Relaxed surfaces of La2Sn2O7 (C2/m)

Miller indices refer to the conventional cell with roughly a = 7.5 Å, b = 9.9 Å, c = 5.3 Å, beta = 101.0°. A slab's termination, or an adsorbate's site, needn't be the most stable one. Unless it was free, the lattice is the bulk crystal's, which may come from another functional.

A (110) slab (4 La, 14 O and 4 Sn atoms), relaxed in r2SCAN+rVV10 with the first 8 atoms held:
22
Lattice="5.4422 0 0 0.6836 6.1273 0 0 0 26.4579" pbc="T T F"
Sn 2.581 5.077 11.753
La 5.442 2.413 12.071
O 0.824 0.298 12.673
O 4.048 4.31 12.805
O 1.394 3.692 13.653
O 3.934 1.577 13.785
La 5.442 5.59 14.387
Sn 2.862 2.925 14.705
O 2.629 1.967 7.903
O 5.314 5.357 8.177
La 0.986 3.405 8.519
Sn 3.733 0.76 8.938
O 5.042 2.026 9.736
O 2.782 0.226 10.561
O 1.594 3.768 10.708
O 3.848 4.235 15.75
O 1.976 1.649 15.896
O 5.842 5.976 16.722
Sn 1.025 1.115 17.52
La 4.456 4.598 17.939
O 5.57 2.645 18.281
O 2.813 6.036 18.555

A (111) slab (6 La, 21 O and 6 Sn atoms), relaxed in r2SCAN+rVV10 with the first 11 atoms held:
33
Lattice="6.1653 0 0 1.1844 8.5829 0 0 0 25.544" pbc="T T F"
O 3.22 5.522 11.496
O 2.232 0.493 11.989
La 4.952 7.191 12.042
Sn 4.729 3.478 12.193
O 5.949 4.995 12.344
O 5.864 1.984 12.772
O 6.962 7.555 13.2
Sn 0.833 0.489 13.351
La 1.794 5.359 13.502
O 3.329 3.475 13.555
O 3.526 7.028 14.048
O 4.26 1.28 7.916
La 5.581 3.327 8.419
O 4.176 5.103 8.402
Sn 6.573 8.392 8.67
O 0.639 1.137 8.759
O 1.406 6.695 8.791
O 1.521 3.726 9.402
Sn 2.651 5.329 9.569
La 2.579 1.477 9.824
O 5.174 8.069 9.979
O 4.361 2.971 10.354
O 1.201 0.997 15.19
O 1.572 4.482 15.565
La 2.983 2.49 15.72
Sn 4.095 7.222 15.975
O 4.041 0.241 16.142
O 4.923 2.83 16.785
O 5.341 5.855 16.753
Sn 6.339 4.158 16.874
La 6.146 0.64 17.126
O 2.57 7.447 17.142
O 1.302 2.688 17.629

A (021) slab (6 La, 21 O and 6 Sn atoms), relaxed in r2SCAN+rVV10 with the first 11 atoms held:
33
Lattice="7.3468 0 0 2.6606 7.2875 0 0 0 25.6839" pbc="T T F"
O 2.125 1.425 11.453
O 7.603 4.441 12.022
La 7.347 2.029 12.468
Sn 5.072 4.975 12.517
O 5.799 0.278 12.693
O 3.167 5.326 12.842
O 5.222 3.087 12.991
La 3.673 1.336 13.216
Sn 8.609 5.677 13.167
O 6.078 6.211 13.662
O 1.548 1.939 14.231
O 5.607 4.391 7.961
O 0.903 0.441 8.679
La 3.754 5.132 8.738
O 8.796 6.133 8.867
O 2.136 3.391 9.01
Sn 6.167 0.728 9.139
O 4.17 0.872 9.055
Sn 2.358 1.528 9.505
La 7.2 4.506 9.456
O 6.675 2.235 10.192
O 5.157 5.307 10.59
O 8.524 5.345 15.094
O 4.345 1.129 15.492
Sn 1.315 1.836 16.179
La 6.481 6.145 16.228
Sn 4.854 2.636 16.544
O 6.85 2.492 16.629
O 4.198 7.261 16.674
O 4.885 4.518 16.817
La 2.58 5.52 16.945
O 2.77 2.923 17.005
O 8.074 6.26 17.723

A (132) slab (12 La, 42 O and 12 Sn atoms), relaxed in r2SCAN+rVV10 with the first 32 atoms held:
66
Lattice="8.6642 0 0 3.1309 11.6688 0 0 0 28.4565" pbc="T T F"
La 4.837 9.944 11.526
Sn 8.546 10.263 11.473
O 6.727 8.361 11.576
O 6.876 11.262 11.645
O 4.767 3.505 11.668
O 7.871 2.367 12.941
O 8.892 6.279 12.963
O 9.041 9.181 13.032
Sn 7.223 7.278 13.135
La 2.267 7.597 13.083
O 5.898 5.834 13.266
Sn 4.572 4.391 13.397
O 2.754 2.488 13.5
La 9.528 4.072 13.45
O 2.903 5.39 13.569
O 3.924 9.302 13.592
O 4.919 0.407 14.887
O 7.028 8.164 14.865
La 6.958 1.725 15.006
O 5.068 3.308 14.956
Sn 3.249 1.405 15.059
O 5.055 11.631 15.19
Sn 3.729 10.187 15.321
O 10.575 8.285 15.424
La 8.685 9.868 15.374
O 8.615 3.429 15.516
O 10.724 11.186 15.493
O 3.054 2.291 16.789
O 4.076 6.203 16.811
La 6.115 7.521 16.93
O 4.225 9.105 16.88
Sn 2.406 7.202 16.983
O 2.536 6.243 8.895
O 2.646 3.112 9.065
O 5.225 8.69 9.057
O 8.424 5.507 9.226
La 7.393 7.741 9.205
Sn 1.51 4.623 9.424
Sn 4.112 7.15 9.566
O 5.676 5.981 9.723
O 8.73 9.373 9.764
O 7.101 2.271 9.909
La 6.86 4.309 10.711
La 3.072 1.946 11.019
O 1.14 0.551 11.082
O 9.637 3.754 11.155
O 3.436 8.012 11.174
Sn 8.006 1.266 11.283
O 10.191 11.316 11.771
O 9.426 6.149 16.686
Sn 8.48 4.531 17.174
O 6.849 2.042 17.302
O 7.516 9.454 17.282
La 4.749 3.85 17.437
O 6.682 5.245 17.374
La 0.961 1.488 17.746
O 9.384 3.526 18.547
O 2.222 8.092 18.693
O 5.277 11.484 18.733
Sn 6.84 10.315 18.891
Sn 6.311 1.173 19.033
O 8.062 0.29 19.23
La 3.559 9.724 19.252
O 5.176 2.685 19.392
O 5.727 8.775 19.399
O 8.416 11.222 19.561

A (132) slab (18 La, 63 O and 18 Sn atoms), relaxed in r2SCAN+rVV10 with the first 33 atoms held:
99
Lattice="8.6642 0 0 3.1309 11.6688 0 0 0 34.2284" pbc="T T F"
O 4.919 0.407 14.887
O 7.028 8.164 14.865
La 6.958 1.725 15.006
O 5.068 3.308 14.956
Sn 3.249 1.405 15.059
O 5.055 11.631 15.19
Sn 3.729 10.187 15.321
O 10.575 8.285 15.424
La 8.685 9.868 15.374
O 8.615 3.429 15.516
O 10.724 11.186 15.493
O 3.054 2.291 16.789
O 4.076 6.203 16.811
La 6.115 7.521 16.93
O 4.225 9.105 16.88
Sn 2.406 7.202 16.983
O 9.745 5.758 17.114
Sn 8.42 4.315 17.245
O 6.601 2.412 17.348
La 4.711 3.996 17.298
O 6.751 5.314 17.417
O 7.772 9.226 17.44
O 0.102 0.331 18.735
O 2.212 8.088 18.713
O 8.916 3.232 18.804
Sn 7.097 1.329 18.907
La 2.142 1.649 18.854
O 8.903 11.555 19.038
La 3.868 9.792 19.222
Sn 7.577 10.112 19.169
O 5.759 8.209 19.272
O 5.908 11.11 19.341
O 3.798 3.353 19.364
O 2.622 6.207 8.89
O 2.644 3.058 9.01
O 5.279 8.649 9.09
La 7.486 7.646 9.192
O 8.493 5.455 9.267
Sn 1.588 4.604 9.449
Sn 4.207 7.068 9.593
O 5.785 5.924 9.69
O 8.947 9.173 9.85
O 7.12 2.205 9.996
La 6.952 4.281 10.835
La 3.096 1.959 10.983
O 1.14 0.499 11.135
O 1.183 3.776 11.231
O 3.55 7.896 11.234
Sn 7.991 1.174 11.363
La 4.93 9.889 11.402
O 6.971 11.282 11.372
O 6.778 8.294 11.502
Sn 8.578 10.167 11.465
O 4.772 3.554 11.669
O 10.167 11.242 11.972
O 8.936 6.229 12.81
O 7.831 2.456 12.889
O 6.197 5.623 13.072
Sn 7.339 7.327 13.124
La 2.289 7.646 13.097
O 8.868 9.016 13.076
Sn 4.609 4.42 13.408
O 2.788 2.474 13.468
La 9.648 4.085 13.526
O 3.979 9.36 13.559
O 3.006 5.485 13.705
O 7.821 6.032 20.523
O 6.848 2.157 20.67
La 9.843 7.432 20.702
Sn 6.217 7.097 20.82
O 8.038 9.043 20.76
La 8.537 3.871 21.131
Sn 3.488 4.19 21.104
O 1.959 2.501 21.153
O 4.63 5.894 21.156
O 2.995 9.061 21.339
O 1.891 5.288 21.419
O 0.66 0.275 22.256
O 6.054 7.963 22.56
O 4.048 3.223 22.726
Sn 2.248 1.35 22.764
La 5.896 1.628 22.826
O 3.855 0.235 22.856
Sn 2.836 10.343 22.865
O 7.276 3.621 22.995
O 9.643 7.741 22.997
O 9.687 11.018 23.093
La 7.731 9.558 23.245
La 3.874 7.236 23.393
O 3.707 9.312 24.233
O 1.879 2.344 24.378
O 5.042 5.593 24.538
Sn 6.62 4.449 24.636
Sn 9.238 6.913 24.779
La 3.34 3.871 25.036
O 2.333 6.062 24.961
O 5.547 2.868 25.138
O 8.182 8.459 25.219
O 8.205 5.31 25.339

A (31-1) slab (10 La, 35 O and 10 Sn atoms), relaxed in r2SCAN+rVV10 with the first 13 atoms held:
55
Lattice="7.758 0 0 -2.9822 10.8991 0 0 0 25.755" pbc="T T F"
La 1.433 5.822 11.034
La 5.244 1.439 12.421
Sn 1.345 2.138 12.487
O 0.986 4.058 12.517
O -0.812 9.229 12.48
O 2.417 9.899 12.748
O 5.007 5.446 12.877
O -0.161 0.993 13.007
O 1.27 6.835 13.238
O 3.068 1.663 13.275
Sn 0.911 8.754 13.268
La 4.771 9.453 13.334
La 0.824 5.07 14.721
O 3.138 2.323 7.879
La 3.711 6.425 7.962
O 5.342 4.55 8.158
O -1.583 7.135 8.162
O -0.136 3.055 8.359
Sn -0.613 5.351 8.378
O 1.309 5.725 8.47
O 3.254 8.493 8.459
La 5.251 2.183 8.601
Sn 1.467 1.909 8.787
O -1.727 10.862 8.907
La -1.225 8.882 9.849
O 5.386 0.335 10.093
O 3.648 5.901 10.221
Sn 2.786 9.309 10.188
O -0.858 5.736 10.419
O 1.964 2.341 10.63
O 1.16 8.284 10.694
O 5.278 3.113 10.787
Sn 5.179 5.023 11.005
O 4.511 8.868 11.053
O 5.503 2.024 14.702
Sn 4.836 5.87 14.75
O 4.736 7.78 14.968
O 1.097 2.609 15.061
O 0.293 8.552 15.125
O 3.115 5.156 15.336
O 6.366 4.991 15.534
Sn 7.228 1.583 15.567
O 4.628 10.557 15.662
La 3.481 2.01 15.906
O 3.983 0.03 16.847
Sn 0.79 8.984 16.968
La 4.764 8.709 17.154
O 6.76 2.4 17.296
O 0.947 5.168 17.285
Sn 2.869 5.542 17.377
O 2.392 7.837 17.396
O 3.839 3.757 17.593
O 4.672 6.343 17.597
La 6.303 4.468 17.793
O -0.881 8.569 17.876

A (131) slab (10 La, 35 O and 10 Sn atoms), relaxed in r2SCAN+rVV10 with the first 21 atoms held:
55
Lattice="7.758 0 0 0.8185 9.8897 0 0 0 29.0912" pbc="T T F"
Sn 2.811 9.73 12.41
O 3.178 7.166 12.89
La 5.853 0.158 13.036
O 1.089 9.171 13.14
O 5.69 2.58 13.17
O 0.986 4.362 13.386
O 6.406 7.661 13.415
La 0.824 6.784 13.52
O 4.317 9.666 13.665
Sn 4.683 7.102 14.146
O 5.007 5.206 14.546
Sn 5.331 3.311 14.945
O 5.697 0.747 15.426
La 1.433 3.629 15.571
O 3.608 2.752 15.676
O 1.27 6.051 15.706
O 4.324 7.833 15.921
O 1.167 1.242 15.951
La 3.343 0.365 16.055
O 6.837 3.247 16.201
Sn 7.203 0.683 16.681
O 7.129 0.512 8.495
O 3.603 0.733 8.554
O 1.312 6.713 8.809
Sn 5.345 0.132 9.174
La 1.386 1.069 9.296
Sn 7.368 6.531 9.74
O 5.707 5.491 9.905
O 6.23 8.166 9.874
O 7.848 3.172 10.252
La 3.135 6.651 10.25
O 2.76 8.997 10.586
O 5.42 1.077 10.913
O 3.192 4.321 10.904
La 5.486 3.402 10.978
O 0.783 5.939 11.287
Sn 1.409 3.772 11.57
O 1.865 1.719 11.73
O 8.149 8.693 17.361
Sn 0.847 6.64 17.521
O 1.473 4.474 17.804
La 4.528 7.011 18.113
O 6.822 6.092 18.187
O 4.594 9.336 18.178
O 7.254 1.416 18.505
La 6.879 3.762 18.841
O 2.167 7.241 18.839
O 3.784 2.246 19.218
O 4.307 4.922 19.186
Sn 2.646 3.882 19.351
La 0.87 9.344 19.795
Sn 3.851 0.392 19.918
O 0.944 3.7 20.282
O 6.411 9.679 20.538
O 2.067 0.011 20.596

A (20-1) slab (16 La, 56 O and 16 Sn atoms), relaxed in r2SCAN+rVV10 with the first 34 atoms held:
88
Lattice="7.758 0 0 -2.8755 15.2473 0 0 0 28.7951" pbc="T T F"
O 5.399 1.956 12.329
O 3.961 9.579 12.329
Sn 3.893 3.204 12.479
Sn 2.455 10.828 12.479
La -0.005 2.558 12.753
La 3.806 7.155 12.753
La -1.443 10.181 12.753
La 2.368 14.778 12.753
Sn -0.092 6.508 13.027
Sn -1.53 14.132 13.027
O 7.598 0.133 13.177
O 6.16 7.757 13.177
O -0.452 4.688 13.635
O 1.63 7.199 13.635
O -1.89 12.311 13.635
O 0.192 14.823 13.635
O 3.569 3.473 14.398
O 2.132 11.096 14.398
O -0.167 2.257 15.16
O 4.071 7.37 15.16
O -1.605 9.881 15.16
O 2.633 14.993 15.16
O -0.459 6.812 15.618
O -1.897 14.436 15.618
Sn 7.231 0.437 15.768
Sn 5.793 8.06 15.768
La -0.614 4.387 16.042
La 1.895 7.414 16.042
La -2.052 12.011 16.042
La 0.457 15.038 16.042
Sn 3.246 3.741 16.316
Sn 1.808 11.365 16.316
O 1.74 4.989 16.466
O 0.302 12.613 16.466
O 6.255 0.189 8.209
O 2.179 0.175 8.837
O 6.524 5.464 8.77
O 0.849 7.908 8.753
O 5.11 12.719 8.848
O 2.03 4.783 8.923
O 0.584 12.38 8.873
La 2.944 13.303 9.182
Sn 0.548 6.057 9.275
Sn -0.965 13.56 9.311
La 1.871 2.265 9.402
La 4.42 5.202 9.421
La 0.512 10.029 9.379
Sn 5.764 1.421 9.621
O 4.335 2.817 9.577
O 2.845 10.519 9.575
Sn 4.246 9.361 10.133
O -0.306 2.222 10.322
O 4.011 7.452 10.3
O -1.664 9.831 10.33
O 2.149 15.076 10.543
O 0.547 6.056 11.246
O -0.974 13.467 11.276
O 2.187 2.568 11.774
O 4.276 5.018 11.818
O 0.789 10.041 11.808
O 2.878 12.575 11.755
O 2.823 1.994 17.04
O 4.912 4.528 16.987
O 1.425 9.551 16.977
O 3.514 12.001 17.021
O 6.675 1.102 17.519
O 5.154 8.512 17.549
O 0.676 14.74 18.252
O -0.393 4.738 18.465
O 1.69 7.117 18.495
O -1.751 12.347 18.473
Sn 1.455 5.208 18.662
O 2.856 4.05 19.22
O 1.366 11.752 19.218
Sn -0.063 13.147 19.175
La 5.189 4.54 19.416
La 1.281 9.367 19.374
La 3.83 12.304 19.393
Sn 6.666 1.009 19.484
Sn 5.153 8.511 19.52
La 2.757 1.266 19.613
O 0.591 1.85 19.947
O 5.117 2.188 19.922
O 3.671 9.786 19.872
O 4.852 6.661 20.042
O -0.823 9.104 20.025
O 3.522 14.394 19.958
O -0.554 14.38 20.586

A (31-2) slab (12 La, 42 O and 12 Sn atoms), relaxed in r2SCAN+rVV10 with the first 24 atoms held:
66
Lattice="7.758 0 0 0.4626 12.906 0 0 0 27.1449" pbc="T T F"
O 1.448 11.13 11.554
O 7.591 3.634 11.705
La 7.144 5.919 12.015
O 5.509 1.206 12.345
O 1.74 6.609 12.272
Sn 3.246 5.363 12.445
O 5.47 10.149 12.601
Sn 7.231 2.029 12.757
O 0.979 0.783 12.93
O 4.968 6.186 12.857
La 3.333 1.473 13.187
O 2.886 3.758 13.497
O 1.733 9.168 13.648
La 1.286 11.453 13.958
O 3.64 12.143 14.215
O 7.409 6.74 14.288
Sn 5.146 10.897 14.388
O 6.907 2.777 14.544
Sn 1.374 7.563 14.7
O 6.869 11.72 14.8
O 2.879 6.317 14.873
La 5.233 7.007 15.13
O 4.787 9.292 15.439
O 3.171 1.796 15.591
O 4.109 4.558 8.025
O 5.921 7.78 8.106
O 1.635 2.945 8.611
La 3.978 6.569 8.713
Sn 7.574 7.314 8.925
O 1.721 7.652 8.952
O 5.147 2.13 9.137
Sn 3.439 3.154 9.3
La 7.334 3.162 9.294
O 7.149 5.523 9.623
O 6.424 10.85 9.715
O 3.541 11.881 9.968
La 5.156 0.046 10.177
O 7.614 0.902 10.276
O 3.603 4.761 10.596
O 4.149 8.282 10.573
Sn 2.005 12.877 10.657
O 2.91 1.573 10.821
O 7.287 8.164 10.824
Sn 5.698 9.448 10.771
La 1.988 8.942 11.201
La 2.632 3.984 15.944
O 5.09 4.762 16.321
O 1.709 11.353 16.324
Sn 6.679 3.478 16.373
Sn 2.614 0.049 16.488
O 1.016 8.165 16.548
O 0.47 4.644 16.572
O 4.763 12.024 16.869
La 7.221 12.88 16.968
O 1.078 1.045 17.177
O 5.954 2.076 17.43
O 5.228 7.403 17.522
Sn 1.18 9.772 17.845
La 5.044 9.764 17.85
O 7.23 10.796 18.008
O 2.898 5.274 18.193
Sn 4.803 5.612 18.22
La 0.642 6.357 18.432
O 2.984 9.981 18.534
O 6.456 5.146 19.039
O 0.51 8.368 19.12
